Relaxed point defects in Sc2Zr3N4 (P-3m1)

Each is one defect in a periodic cell, named by the atoms that it adds and removes. Nearby atoms may have rearranged, and its site needn't be the most stable one. Unless it was free, the lattice is the bulk crystal's, which may come from another functional.

Cu in place of one Sc atom (CuN36Sc17Zr27, net moment 2.5 μB), relaxed in r2SCAN:
81
Lattice="-9.6848 0 0 4.8424 -8.3873 0 0 0 13.0963" pbc="T T T"
Zr -4.842 -8.365 0.035
Zr -6.437 -5.603 0.035
Zr -3.248 -5.603 0.035
N -3.172 -7.488 1.202
N 3.172 -7.488 1.202
N -4.842 -4.595 1.202
N 0 -7.456 1.266
N -1.621 -4.664 1.28
N 1.621 -4.664 1.28
N -6.456 -1.864 1.266
N -3.229 -1.864 1.266
N 0 -1.856 1.28
Sc -1.633 -6.524 2.634
Sc 1.633 -6.524 2.634
Sc -6.447 -3.743 2.634
Sc -3.238 -3.743 2.634
Sc 0 -3.728 2.642
Sc -8.079 -0.915 2.634
Sc -4.842 -0.932 2.629
Sc -1.606 -0.915 2.634
Cu -4.842 -6.523 3.084
N -1.624 -8.382 3.888
N 1.624 -8.382 3.888
N -3.17 -5.558 3.947
N 0 -5.595 3.897
N 3.17 -5.558 3.947
N -8.068 -2.794 3.897
N -4.842 -2.807 3.888
N -1.617 -2.794 3.897
N 0 -0.067 3.947
Zr 0 -7.461 5.203
Zr -3.238 -7.45 5.185
Zr 3.238 -7.45 5.185
Zr -4.842 -4.67 5.185
Zr -1.608 -4.656 5.214
Zr 1.608 -4.656 5.214
Zr -6.452 -1.861 5.203
Zr -3.233 -1.861 5.203
Zr 0 -1.871 5.214
Zr -4.842 -6.523 7.867
Zr -1.612 -6.524 7.884
Zr 1.612 -6.524 7.884
Zr -6.457 -3.726 7.884
Zr -3.227 -3.726 7.884
Zr 0 -3.728 7.89
Zr -8.069 -0.934 7.884
Zr -4.842 -0.932 7.886
Zr -1.615 -0.934 7.884
N -4.842 -8.385 9.193
N -1.618 -8.385 9.191
N 1.618 -8.385 9.191
N -6.454 -5.593 9.193
N -3.23 -5.593 9.193
N 0 -5.589 9.195
N -4.842 -2.8 9.191
N -1.612 -2.797 9.195
N 1.612 -2.797 9.195
Sc -3.23 -7.454 10.449
Sc 0 -7.452 10.439
Sc 3.23 -7.454 10.449
Sc -4.842 -4.662 10.449
Sc -6.459 -1.865 10.439
Sc -3.226 -1.865 10.439
Sc -1.617 -4.661 10.452
Sc 1.617 -4.661 10.452
Sc 0 -1.861 10.452
N -4.842 -6.523 11.826
N -1.615 -6.519 11.815
N 1.615 -6.519 11.815
N -6.46 -3.73 11.815
N -3.225 -3.73 11.815
N 0 -3.728 11.818
N -8.074 -0.934 11.815
N -4.842 -0.932 11.786
N -1.61 -0.934 11.815
Zr 0 -5.596 13.093
Zr -8.067 -2.794 13.093
Zr -4.842 -2.788 13.076
Zr -1.618 -2.794 13.093
Zr -6.45 -0.004 13.076
Zr -3.235 -0.004 13.076

Cu in place of one Zr atom (CuN36Sc18Zr26, net moment 1.7 μB), relaxed in r2SCAN:
81
Lattice="-9.6848 0 0 4.8424 -8.3873 0 0 0 13.0963" pbc="T T T"
Zr -3.225 -5.589 0
Zr 0 -5.593 0.014
Zr 3.225 -5.589 0
Zr -8.07 -2.795 0.014
Zr -1.615 -2.795 0.014
Zr 0 -0.004 0
N -3.227 -7.456 1.278
N 0 -7.46 1.286
N 3.227 -7.456 1.278
N -4.842 -4.659 1.278
N -1.617 -4.661 1.289
N 1.617 -4.661 1.289
N -6.452 -1.861 1.286
N -3.232 -1.861 1.286
N 0 -1.86 1.289
Sc -1.616 -6.524 2.648
Sc 1.616 -6.524 2.648
Sc -6.455 -3.729 2.648
Sc -3.23 -3.729 2.648
Sc 0 -3.728 2.645
Sc -8.071 -0.93 2.648
Sc -1.614 -0.93 2.648
Sc -4.842 -6.523 2.656
Sc -4.842 -0.932 2.653
N -1.617 -8.386 3.921
N 1.617 -8.386 3.921
N -3.227 -5.591 3.905
N 0 -5.6 3.901
N 3.227 -5.591 3.905
N -8.063 -2.792 3.901
N -4.842 -2.799 3.921
N -1.621 -2.792 3.901
N 0 -0.001 3.905
Zr -3.232 -7.453 5.21
Zr 0 -7.453 5.222
Zr 3.232 -7.453 5.21
Zr -4.842 -4.664 5.21
Zr -1.61 -4.657 5.201
Zr 1.61 -4.657 5.201
Zr -6.458 -1.865 5.222
Zr -3.227 -1.865 5.222
Zr 0 -1.869 5.201
Cu -4.842 -6.523 7.409
Zr -1.644 -6.488 7.916
Zr 1.644 -6.488 7.916
Zr -6.472 -3.771 7.916
Zr -3.213 -3.771 7.916
Zr 0 -3.728 7.868
Zr -8.116 -0.924 7.916
Zr -4.842 -0.932 7.894
Zr -1.569 -0.924 7.916
N -1.648 -8.368 9.183
N 1.648 -8.368 9.183
N 0 -5.59 9.176
N -3.152 -5.548 9.249
N 3.152 -5.548 9.249
N -4.842 -2.834 9.183
N -1.613 -2.797 9.176
N 1.613 -2.797 9.176
N 0 -0.088 9.249
Sc -3.258 -7.438 10.431
Sc 3.258 -7.438 10.431
Sc -4.842 -4.694 10.431
Sc 0 -7.455 10.457
Sc -1.597 -4.65 10.475
Sc 1.597 -4.65 10.475
Sc -6.457 -1.864 10.457
Sc -3.228 -1.864 10.457
Sc 0 -1.883 10.475
N -4.842 -6.523 11.803
N -1.613 -6.526 11.822
N 1.613 -6.526 11.822
N -6.455 -3.725 11.822
N -3.23 -3.725 11.822
N 0 -3.728 11.83
N -8.068 -0.932 11.822
N -4.842 -0.932 11.812
N -1.617 -0.932 11.822
Zr -4.842 -2.795 13.092
Zr -6.456 0 13.092
Zr -3.229 0 13.092

Cu in place of one N atom (CuN35Sc18Zr27, net moment 1.9 μB), relaxed in r2SCAN:
81
Lattice="-9.6848 0 0 4.8424 -8.3873 0 0 0 13.0963" pbc="T T T"
Zr -4.839 -8.386 0.017
Zr 0.003 -5.59 0
N -3.221 -7.451 1.274
N 0.003 -7.451 1.271
N 3.227 -7.451 1.274
N -4.839 -4.656 1.274
N -1.608 -4.659 1.271
N 1.615 -4.659 1.271
N -6.452 -1.863 1.274
N -3.226 -1.863 1.274
N 0.003 -1.867 1.274
Sc -1.606 -6.519 2.633
Sc 1.612 -6.519 2.633
Sc -4.839 -6.423 2.57
Sc -6.465 -3.733 2.631
Sc -3.213 -3.733 2.631
Sc 0.003 -3.732 2.633
Sc -7.982 -0.98 2.57
Sc -1.697 -0.98 2.57
Sc -4.839 -0.916 2.631
N -1.581 -8.384 3.905
N 1.587 -8.384 3.905
N -6.47 -5.564 3.905
N -3.209 -5.564 3.905
N 0.003 -5.59 3.899
N -8.054 -2.821 3.905
N -4.839 -2.794 3.901
N -1.625 -2.821 3.905
Cu -4.839 -8.385 4.179
Zr 0.003 -7.432 5.226
Zr -4.839 -4.66 5.162
Zr -1.592 -4.669 5.226
Zr 1.598 -4.669 5.226
Zr -6.455 -1.861 5.162
Zr -3.223 -1.861 5.161
Zr -3.02 -7.335 5.306
Zr 3.026 -7.335 5.306
Zr 0.003 -2.099 5.306
Zr -4.839 -6.509 7.894
Zr -1.595 -6.512 7.916
Zr 1.601 -6.512 7.916
Zr -6.461 -3.73 7.858
Zr -3.218 -3.73 7.857
Zr 0.003 -3.745 7.916
Zr -8.056 -0.937 7.894
Zr -4.839 -0.922 7.857
Zr -1.622 -0.937 7.893
N -4.839 -8.386 9.204
N -6.447 -5.594 9.202
N -3.231 -5.594 9.202
N 0.003 -5.59 9.229
N -8.068 -2.787 9.202
N -4.839 -2.794 9.18
N -1.61 -2.787 9.202
N -6.46 -0.001 9.202
N -3.219 -0.001 9.202
Sc -4.839 -4.648 10.441
Sc -6.445 -1.867 10.441
Sc -3.234 -1.867 10.441
Sc -3.23 -7.457 10.454
Sc 0.003 -7.463 10.46
Sc 3.236 -7.457 10.454
Sc -1.619 -4.653 10.46
Sc 1.625 -4.653 10.46
Sc 0.003 -1.856 10.454
N -4.839 -6.522 11.816
N -1.608 -6.52 11.808
N 1.614 -6.52 11.808
N -6.452 -3.725 11.801
N -3.226 -3.725 11.801
N 0.003 -3.729 11.808
N -8.068 -0.93 11.816
N -4.839 -0.932 11.801
N -1.611 -0.93 11.816
Zr -1.609 -8.379 13.085
Zr 1.615 -8.379 13.085
Zr -3.219 -5.591 13.085
Zr 3.225 -5.591 13.085
Zr -4.839 -2.794 13.094
Zr -1.606 -2.799 13.085
Zr 1.613 -2.799 13.085

Hg in place of one Sc atom (HgN36Sc17Zr27, net moment 2.7 μB), relaxed in r2SCAN:
81
Lattice="-9.6848 0 0 4.8424 -8.3873 0 0 0 13.0963" pbc="T T T"
N -3.155 -7.498 1.186
N 3.155 -7.498 1.186
N -4.842 -4.575 1.186
N 0 -7.455 1.272
N -1.621 -4.664 1.282
N 1.621 -4.664 1.282
N -6.457 -1.864 1.272
N -3.228 -1.864 1.272
N 0 -1.856 1.282
Sc -1.603 -6.519 2.649
Sc 1.603 -6.519 2.649
Sc -6.466 -3.72 2.649
Sc -3.219 -3.72 2.649
Sc 0 -3.728 2.646
Sc -8.069 -0.944 2.649
Sc -4.842 -0.932 2.64
Sc -1.616 -0.944 2.649
Hg -4.842 -6.523 2.723
N -1.626 -8.38 3.89
N 1.626 -8.38 3.89
N 0 -5.596 3.901
N -8.067 -2.794 3.901
N -4.842 -2.809 3.89
N -1.618 -2.794 3.901
N -3.106 -5.521 3.996
N 3.106 -5.521 3.996
N 0 -0.141 3.996
Zr -3.234 -7.452 5.217
Zr 0 -7.468 5.223
Zr 3.234 -7.452 5.217
Zr -4.842 -4.667 5.217
Zr -1.59 -4.646 5.243
Zr 1.59 -4.646 5.243
Zr -6.446 -1.857 5.223
Zr -3.239 -1.857 5.223
Zr 0 -1.891 5.243
Zr -4.842 -6.523 7.872
Zr -1.612 -6.524 7.886
Zr 1.612 -6.524 7.886
Zr -6.457 -3.726 7.886
Zr -3.228 -3.726 7.886
Zr 0 -3.728 7.904
Zr -8.069 -0.933 7.886
Zr -4.842 -0.932 7.893
Zr -1.616 -0.933 7.886
N -4.842 -8.385 9.193
N -1.617 -8.385 9.192
N 1.617 -8.385 9.192
N -6.454 -5.593 9.193
N -3.23 -5.593 9.193
N 0 -5.589 9.199
N -4.842 -2.799 9.192
N -1.612 -2.797 9.199
N 1.612 -2.797 9.199
Sc -3.229 -7.455 10.445
Sc 0 -7.45 10.443
Sc 3.229 -7.455 10.445
Sc -4.842 -4.66 10.445
Sc -6.461 -1.866 10.443
Sc -3.224 -1.866 10.443
Sc -1.613 -4.659 10.45
Sc 1.613 -4.659 10.45
Sc 0 -1.865 10.45
N -4.842 -6.523 11.818
N -1.615 -6.519 11.81
N 1.615 -6.519 11.81
N -6.46 -3.731 11.81
N -3.225 -3.731 11.81
N 0 -3.728 11.817
N -8.075 -0.933 11.81
N -4.842 -0.932 11.786
N -1.609 -0.933 11.81
Zr -3.226 -5.59 13.089
Zr 0 -5.592 13.092
Zr 3.226 -5.59 13.089
Zr -4.842 -2.78 13.074
Zr -1.614 -2.796 13.092
Zr 1.614 -2.796 13.092
Zr -6.443 -0.008 13.074
Zr -3.242 -0.008 13.074
Zr 0 -0.002 13.089

Hg in place of one Zr atom (HgN36Sc18Zr26, net moment 2.3 μB), relaxed in r2SCAN:
81
Lattice="-9.6848 0 0 4.8424 -8.3873 0 0 0 13.0963" pbc="T T T"
Zr -3.224 -5.589 0.002
Zr 0 -5.593 0.017
Zr 3.224 -5.589 0.002
Zr -8.07 -2.795 0.017
Zr -1.615 -2.795 0.017
Zr 0 -0.005 0.002
N -3.228 -7.456 1.276
N 0 -7.459 1.285
N 3.228 -7.456 1.276
N -4.842 -4.659 1.276
N -1.617 -4.661 1.289
N 1.617 -4.661 1.289
N -6.453 -1.862 1.285
N -3.232 -1.862 1.285
N 0 -1.861 1.289
Sc -1.61 -6.519 2.639
Sc 1.61 -6.519 2.639
Sc -6.462 -3.726 2.639
Sc -3.223 -3.726 2.639
Sc 0 -3.728 2.646
Sc -8.072 -0.937 2.639
Sc -1.612 -0.937 2.639
Sc -4.842 -6.523 2.65
Sc -4.842 -0.932 2.651
N -3.227 -5.591 3.898
N 0 -5.599 3.899
N 3.227 -5.591 3.898
N -8.064 -2.792 3.899
N -4.842 -2.791 3.908
N -1.621 -2.792 3.899
N -6.453 -0.002 3.908
N -3.232 -0.002 3.908
N 0 -0.001 3.898
Zr -3.19 -7.478 5.159
Zr 3.19 -7.478 5.159
Zr 0 -7.45 5.221
Zr -1.608 -4.656 5.197
Zr 1.608 -4.656 5.197
Zr -4.842 -4.615 5.159
Zr -6.461 -1.867 5.221
Zr -3.223 -1.867 5.221
Zr 0 -1.871 5.197
Hg -4.842 -6.523 7.347
Zr -1.632 -6.493 7.925
Zr 1.632 -6.493 7.925
Zr -6.473 -3.759 7.925
Zr -3.211 -3.759 7.925
Zr 0 -3.728 7.874
Zr -8.106 -0.931 7.925
Zr -4.842 -0.932 7.89
Zr -1.579 -0.931 7.925
N -1.649 -8.367 9.187
N 1.649 -8.367 9.187
N 0 -5.586 9.182
N -4.842 -2.835 9.187
N -1.61 -2.798 9.182
N 1.61 -2.798 9.182
N -3.128 -5.534 9.292
N 3.128 -5.534 9.292
N 0 -0.116 9.292
Sc -3.254 -7.44 10.442
Sc 3.254 -7.44 10.442
Sc -4.842 -4.689 10.442
Sc 0 -7.458 10.461
Sc -1.593 -4.647 10.482
Sc 1.593 -4.647 10.482
Sc -6.454 -1.863 10.461
Sc -3.23 -1.863 10.461
Sc 0 -1.889 10.482
N -4.842 -6.523 11.81
N -1.611 -6.528 11.829
N 1.611 -6.528 11.829
N -6.454 -3.723 11.829
N -3.23 -3.723 11.829
N 0 -3.728 11.843
N -8.065 -0.933 11.829
N -4.842 -0.932 11.815
N -1.62 -0.933 11.829
Zr -4.842 -2.794 13.094
Zr -6.455 -0.001 13.094
Zr -3.23 -0.001 13.094

Hg in place of one N atom (HgN35Sc18Zr27, net moment 1.8 μB), relaxed in r2SCAN:
81
Lattice="-9.6848 0 0 4.8424 -8.3873 0 0 0 13.0963" pbc="T T T"
Zr 0 -5.592 0.001
Zr 0 0 0.017
N -3.222 -7.452 1.267
N 0 -7.452 1.264
N 3.222 -7.452 1.267
N -1.611 -4.661 1.264
N 1.611 -4.661 1.264
N -4.842 -4.642 1.254
N -6.441 -1.873 1.254
N -3.243 -1.873 1.254
N 0 -1.871 1.267
Sc -4.842 -6.362 2.521
Sc -7.931 -1.013 2.521
Sc -1.754 -1.013 2.521
Sc -1.613 -6.523 2.633
Sc 1.613 -6.523 2.633
Sc -6.472 -3.736 2.624
Sc -3.213 -3.736 2.624
Sc 0 -3.729 2.633
Sc -4.842 -0.915 2.624
N -6.464 -5.557 3.89
N -3.221 -5.557 3.89
N 0 -5.592 3.886
N -8.045 -2.819 3.89
N -4.842 -2.796 3.899
N -1.64 -2.819 3.89
N -6.423 -0.011 3.89
N -3.262 -0.011 3.89
Hg 0 0 4.199
Zr -4.842 -4.665 5.146
Zr -6.461 -1.861 5.146
Zr -3.224 -1.861 5.146
Zr 0 -7.421 5.216
Zr -1.585 -4.677 5.216
Zr 1.585 -4.677 5.216
Zr -2.907 -7.27 5.399
Zr 2.907 -7.27 5.399
Zr 0 -2.234 5.399
Zr -6.468 -3.734 7.845
Zr -3.217 -3.734 7.845
Zr -4.842 -0.919 7.845
Zr -4.842 -6.507 7.903
Zr -8.057 -0.94 7.903
Zr -1.628 -0.94 7.903
Zr -1.588 -6.508 7.961
Zr 1.588 -6.508 7.961
Zr 0 -3.758 7.961
N -6.446 -5.596 9.207
N -3.239 -5.596 9.207
N -8.069 -2.785 9.207
N -4.842 -2.796 9.165
N -1.616 -2.785 9.207
N -6.465 -0.007 9.207
N -3.219 -0.007 9.207
N 0 0 9.205
N 0 -5.592 9.257
Sc -4.842 -4.645 10.433
Sc -6.444 -1.871 10.433
Sc -3.241 -1.871 10.433
Sc -3.236 -7.46 10.461
Sc 0 -7.47 10.468
Sc 3.236 -7.46 10.461
Sc -1.627 -4.652 10.468
Sc 1.627 -4.652 10.468
Sc 0 -1.854 10.461
N -4.842 -6.524 11.812
N -1.612 -6.522 11.808
N 1.612 -6.522 11.808
N -6.456 -3.727 11.793
N -3.229 -3.727 11.793
N 0 -3.73 11.808
N -8.071 -0.932 11.812
N -4.842 -0.933 11.793
N -1.614 -0.932 11.812
Zr -1.611 -8.377 13.071
Zr 1.611 -8.377 13.071
Zr -3.218 -5.593 13.071
Zr 3.218 -5.593 13.071
Zr -4.842 -2.796 13.08
Zr -1.607 -2.804 13.071
Zr 1.607 -2.804 13.071

Ti in place of one Sc atom (N36Sc17TiZr27, net moment 3.6 μB), relaxed in r2SCAN:
81
Lattice="-9.6848 0 0 4.8424 -8.3873 0 0 0 13.0963" pbc="T T T"
Zr -4.839 -8.378 0.018
Zr -1.613 -8.384 0.003
Zr 1.619 -8.384 0.003
Zr -6.447 -5.593 0.018
Zr -3.232 -5.593 0.018
Zr 0.003 -5.591 0
Zr -8.067 -2.794 0
Zr -4.839 -2.796 0.003
Zr -1.612 -2.794 0
N 0.003 -7.453 1.28
N -3.242 -7.444 1.306
N 3.248 -7.444 1.306
N -4.839 -4.677 1.306
N -1.614 -4.66 1.28
N 1.621 -4.66 1.28
N -6.454 -1.862 1.28
N -3.225 -1.862 1.28
N 0.003 -1.858 1.28
Sc -1.619 -6.526 2.64
Sc 1.625 -6.526 2.64
Sc -6.445 -3.73 2.64
Sc -3.233 -3.73 2.64
Sc 0.003 -3.726 2.644
Sc -8.067 -0.921 2.64
Sc -4.839 -0.93 2.645
Sc -1.611 -0.921 2.64
Ti -4.839 -6.522 2.705
N -1.613 -8.385 3.898
N 1.619 -8.385 3.898
N -4.839 -8.34 3.865
N -6.414 -5.612 3.865
N -3.265 -5.613 3.865
N 0.003 -5.589 3.892
N -8.068 -2.794 3.892
N -4.839 -2.796 3.898
N -1.611 -2.794 3.892
Zr -3.231 -7.45 5.198
Zr 0.003 -7.453 5.203
Zr 3.237 -7.45 5.197
Zr -4.839 -4.665 5.198
Zr -1.618 -4.662 5.196
Zr 1.624 -4.662 5.196
Zr -6.454 -1.862 5.203
Zr -3.225 -1.862 5.203
Zr 0.003 -1.854 5.196
Zr -4.839 -6.522 7.886
Zr -1.612 -6.523 7.888
Zr 1.618 -6.523 7.888
Zr -6.452 -3.726 7.888
Zr -3.227 -3.726 7.888
Zr 0.003 -3.726 7.876
Zr -8.067 -0.929 7.888
Zr -4.839 -0.93 7.89
Zr -1.611 -0.929 7.888
N -4.839 -8.386 9.2
N -1.611 -8.385 9.2
N 1.618 -8.385 9.2
N -6.454 -5.589 9.2
N -3.225 -5.589 9.2
N 0.003 -5.591 9.196
N -8.067 -2.794 9.196
N -4.839 -2.795 9.2
N -1.612 -2.794 9.196
Sc -3.225 -7.454 10.456
Sc 0.003 -7.453 10.453
Sc 3.231 -7.454 10.456
Sc -4.839 -4.658 10.456
Sc -1.612 -4.658 10.453
Sc 1.618 -4.658 10.453
Sc -6.454 -1.862 10.453
Sc -3.225 -1.862 10.453
Sc 0.003 -1.861 10.453
N -4.839 -6.522 11.833
N -1.614 -6.521 11.826
N 1.62 -6.522 11.826
N -6.452 -3.728 11.826
N -3.226 -3.728 11.826
N 0.003 -3.726 11.821
N -8.069 -0.928 11.826
N -4.839 -0.93 11.834
N -1.61 -0.928 11.826

Ti in place of one Zr atom (N36Sc18TiZr26, net moment 3 μB), relaxed in r2SCAN:
81
Lattice="-9.6848 0 0 4.8424 -8.3873 0 0 0 13.0963" pbc="T T T"
Zr -3.228 -5.591 0
Zr 3.228 -5.591 0
Zr 0 0 0
N -3.227 -7.456 1.278
N 0 -7.457 1.276
N 3.227 -7.456 1.278
N -4.842 -4.659 1.278
N -1.614 -4.659 1.275
N 1.614 -4.659 1.275
N -6.455 -1.863 1.276
N -3.23 -1.863 1.276
N 0 -1.864 1.275
Sc -1.619 -6.527 2.649
Sc 1.619 -6.527 2.649
Sc -6.452 -3.73 2.649
Sc -3.233 -3.73 2.649
Sc 0 -3.728 2.633
Sc -8.07 -0.926 2.649
Sc -4.842 -0.932 2.65
Sc -1.615 -0.926 2.649
Sc -4.842 -6.523 2.664
N -1.617 -8.385 3.912
N 1.617 -8.385 3.912
N -3.228 -5.591 3.908
N 0 -5.597 3.894
N 3.228 -5.591 3.908
N -8.066 -2.793 3.894
N -4.842 -2.8 3.912
N -1.619 -2.793 3.894
N 0 -0.001 3.908
Zr 0 -7.454 5.214
Zr -3.243 -7.447 5.243
Zr 3.243 -7.447 5.243
Zr -4.842 -4.676 5.243
Zr -1.606 -4.655 5.196
Zr 1.606 -4.655 5.196
Zr -6.458 -1.865 5.214
Zr -3.227 -1.865 5.214
Zr 0 -1.874 5.196
Zr -1.636 -6.517 7.882
Zr 1.636 -6.517 7.882
Zr -6.451 -3.75 7.882
Zr -3.234 -3.75 7.882
Zr 0 -3.728 7.88
Zr -8.087 -0.916 7.882
Zr -4.842 -0.932 7.88
Zr -1.598 -0.916 7.882
Ti -4.842 -6.523 8.03
N -1.617 -8.386 9.192
N 1.617 -8.386 9.192
N -4.842 -8.338 9.169
N -6.414 -5.616 9.169
N -3.271 -5.616 9.169
N 0 -5.598 9.185
N -8.065 -2.793 9.185
N -4.842 -2.799 9.192
N -1.62 -2.793 9.185
Sc 0 -7.453 10.442
Sc -1.616 -4.661 10.444
Sc 1.616 -4.661 10.444
Sc -6.458 -1.865 10.442
Sc -3.227 -1.865 10.442
Sc 0 -1.862 10.444
Sc -3.231 -7.454 10.454
Sc 3.231 -7.454 10.454
Sc -4.842 -4.662 10.454
N -4.842 -6.523 11.822
N -1.616 -6.522 11.813
N 1.616 -6.522 11.813
N -6.457 -3.73 11.813
N -3.228 -3.73 11.813
N 0 -3.728 11.807
N -8.073 -0.931 11.813
N -4.842 -0.932 11.818
N -1.612 -0.931 11.813
Zr 0 -5.592 13.09
Zr -4.842 -2.796 13.093
Zr -1.615 -2.795 13.09
Zr 1.615 -2.795 13.09
Zr -6.456 0 13.093
Zr -3.228 0 13.093

Ti in place of one N atom (N35Sc18TiZr27), relaxed in r2SCAN:
81
Lattice="-9.6848 0 0 4.8424 -8.3873 0 0 0 13.0963" pbc="T T T"
Zr 0 0 0.022
N 0 -7.456 1.243
N -1.615 -4.659 1.243
N 1.615 -4.659 1.243
N -3.231 -7.457 1.277
N 3.231 -7.457 1.277
N -4.842 -4.669 1.262
N -6.465 -1.859 1.262
N -3.22 -1.859 1.262
N 0 -1.86 1.277
Sc -4.842 -6.478 2.635
Sc -1.599 -6.515 2.598
Sc 1.599 -6.515 2.598
Sc -6.459 -3.729 2.603
Sc -3.225 -3.729 2.603
Sc 0 -3.745 2.598
Sc -8.032 -0.955 2.635
Sc -1.653 -0.955 2.635
Sc -4.842 -0.929 2.603
N 0 -5.592 3.844
N -6.459 -5.533 3.843
N -3.225 -5.533 3.843
N -8.022 -2.827 3.843
N -1.663 -2.827 3.843
N -6.405 -0.027 3.843
N -3.28 -0.027 3.843
N -4.842 -2.796 3.886
Zr -4.842 -4.669 5.145
Zr -6.464 -1.859 5.145
Zr -3.22 -1.859 5.145
Zr 0 -7.427 5.182
Zr -2.894 -7.263 5.239
Zr 2.894 -7.263 5.239
Zr -1.589 -4.674 5.182
Zr 1.589 -4.674 5.182
Zr 0 -2.25 5.239
Ti 0 0 5.41
Zr -6.467 -3.734 7.839
Zr -3.218 -3.734 7.839
Zr -4.842 -0.92 7.839
Zr -4.842 -6.524 7.88
Zr -1.59 -6.51 7.935
Zr 1.59 -6.51 7.935
Zr 0 -3.755 7.935
Zr -8.071 -0.932 7.88
Zr -1.614 -0.932 7.88
N -1.611 -8.382 9.189
N 1.611 -8.382 9.189
N -3.222 -5.591 9.189
N 0 -5.592 9.222
N 3.222 -5.591 9.189
N -4.842 -2.796 9.155
N -1.611 -2.801 9.189
N 1.611 -2.801 9.189
N 0 0 9.199
Sc -3.236 -7.46 10.446
Sc 3.236 -7.46 10.446
Sc -4.842 -4.654 10.42
Sc -6.452 -1.867 10.42
Sc -3.233 -1.867 10.42
Sc 0 -1.855 10.446
Sc 0 -7.473 10.457
Sc -1.629 -4.651 10.457
Sc 1.629 -4.651 10.457
N -4.842 -6.525 11.809
N -1.613 -6.523 11.8
N 1.613 -6.523 11.8
N -6.452 -3.725 11.794
N -3.232 -3.725 11.794
N 0 -3.729 11.8
N -8.072 -0.931 11.809
N -4.842 -0.937 11.794
N -1.613 -0.931 11.809
Zr -1.619 -8.386 13.077
Zr 1.619 -8.386 13.077
Zr -3.23 -5.596 13.077
Zr 0 -5.592 13.073
Zr 3.23 -5.596 13.077
Zr -4.842 -2.796 13.067
Zr -1.611 -2.792 13.077
Zr 1.611 -2.792 13.077

Ag in place of one Sc atom (AgN36Sc17Zr27, net moment 2.7 μB), relaxed in r2SCAN:
81
Lattice="-9.6848 0 0 4.8424 -8.3873 0 0 0 13.0963" pbc="T T T"
Zr -4.839 -8.375 0.019
Zr -6.444 -5.595 0.019
Zr -3.235 -5.595 0.019
Zr 0.003 -5.593 -0.001
Zr -8.065 -2.793 0
Zr -1.614 -2.793 -0.001
N -3.142 -7.502 1.181
N 3.148 -7.502 1.18
N -4.839 -4.562 1.181
N 0.003 -7.452 1.273
N -1.621 -4.664 1.287
N 1.627 -4.664 1.287
N -6.455 -1.863 1.273
N -3.224 -1.863 1.273
N 0.003 -1.851 1.287
Sc -1.614 -6.517 2.646
Sc 1.619 -6.517 2.646
Sc -6.456 -3.73 2.646
Sc -3.222 -3.73 2.646
Sc 0.003 -3.726 2.649
Sc -8.072 -0.931 2.646
Sc -4.839 -0.93 2.633
Sc -1.606 -0.931 2.646
Ag -4.84 -6.522 2.73
N -1.625 -8.377 3.891
N 1.632 -8.377 3.891
N 0.003 -5.592 3.905
N -8.065 -2.793 3.905
N -4.839 -2.81 3.891
N -1.613 -2.793 3.905
N -3.103 -5.519 4.016
N 3.109 -5.519 4.017
N 0.003 -0.139 4.017
Zr 0.003 -7.469 5.216
Zr -3.247 -7.442 5.182
Zr 3.253 -7.441 5.181
Zr -4.84 -4.683 5.182
Zr -1.591 -4.646 5.239
Zr 1.597 -4.646 5.239
Zr -6.441 -1.855 5.217
Zr -3.238 -1.855 5.216
Zr 0.003 -1.885 5.239
Zr -4.84 -6.522 7.866
Zr -1.609 -6.523 7.889
Zr 1.615 -6.523 7.889
Zr -6.454 -3.724 7.889
Zr -3.225 -3.724 7.889
Zr 0.003 -3.726 7.913
Zr -8.066 -0.932 7.889
Zr -4.839 -0.93 7.896
Zr -1.613 -0.932 7.889
N -4.839 -8.382 9.193
N -1.616 -8.383 9.194
N 1.622 -8.383 9.194
N -6.451 -5.591 9.193
N -3.228 -5.591 9.193
N 0.003 -5.588 9.199
N -8.069 -2.795 9.199
N -4.839 -2.8 9.194
N -1.609 -2.795 9.199
Sc -3.227 -7.453 10.448
Sc 3.233 -7.453 10.448
Sc 0.003 -7.449 10.442
Sc -4.839 -4.66 10.448
Sc -6.457 -1.864 10.442
Sc -3.221 -1.864 10.442
Sc -1.613 -4.659 10.456
Sc 1.619 -4.659 10.456
Sc 0.003 -1.86 10.456
N -4.839 -6.522 11.827
N -1.612 -6.515 11.814
N 1.618 -6.515 11.813
N -6.459 -3.73 11.813
N -3.22 -3.73 11.814
N 0.003 -3.726 11.82
N -8.074 -0.933 11.814
N -4.839 -0.93 11.781
N -1.605 -0.933 11.813
Zr -4.839 -2.78 13.074
Zr -6.442 -0.005 13.074
Zr -3.237 -0.005 13.074
